Relaxed structures: P4/mmm Sr2Nb5O9(001) on P4/mmm MnPt(001)

1 cell of Sr2Nb5O9(001) on 1 of MnPt(001), with [010] along [110]; the film is strained by −3.5% and −3.5% in the plane and +2.2% along its normal. The learned potential PET-MAD placed the film on the substrate, for up to three pairs of terminations. DFT then relaxed up to 6 Å on each side of the interface, with the rest of the substrate held and the rest of the film rigid, and the same atoms of each slab alone.

The interface (8 Mn, 5 Nb, 9 O, 8 Pt and 2 Sr atoms), relaxed in r2SCAN+rVV10:
32
Lattice="3.9959 0 0 0 3.9959 0 0 0 38.4" pbc="T T F"
Pt 1.998 0 6.681
Pt 0 1.998 6.681
Mn 0 0 8.505
Mn 1.998 1.998 8.505
Pt 1.998 0 10.33
Pt 0 1.998 10.33
Mn 0 0 12.154
Mn 1.998 1.998 12.154
Pt 1.998 0 13.979
Pt 0 1.998 13.979
Mn 0 0 15.776
Mn 1.998 1.998 15.776
Pt 1.998 0 17.614
Pt 0 1.998 17.611
Mn 0 0 19.36
Mn 1.998 1.998 19.36
Nb 1.998 0.001 21.448
O 0 0.001 21.509
O 2 1.998 21.509
O 0 1.998 23.526
Nb 0.001 0 23.656
Nb 1.998 1.998 23.656
Nb 1.998 0 25.646
O 0 0.001 25.812
O 1.999 1.998 25.812
Sr 0.003 2.001 27.617
O 1.995 3.993 27.811
O 0.002 0.003 29.807
Nb 2.001 0.001 29.794
O 1.999 1.997 29.807
Sr 0.01 2.004 31.564
O 1.989 3.985 31.799

The strained slab of P4/mmm Sr2Nb5O9(001) alone (5 Nb, 9 O and 2 Sr atoms), relaxed in r2SCAN+rVV10:
16
Lattice="3.9959 0 0 0 3.9959 0 0 0 24" pbc="T T F"
O 0 0 6.846
O 1.998 1.998 6.846
Nb 1.998 0 6.902
Nb 0 0 8.93
Nb 1.998 1.998 8.93
O 0 1.998 9.085
Nb 1.998 0 11.042
O 3.995 0 11.137
O 1.998 1.998 11.137
Sr 0.002 2 12.961
O 1.994 3.993 13.155
Nb 2 0 15.138
O 0.001 0.002 15.151
O 1.998 1.997 15.151
Sr 0.009 2.003 16.909
O 1.988 3.985 17.143
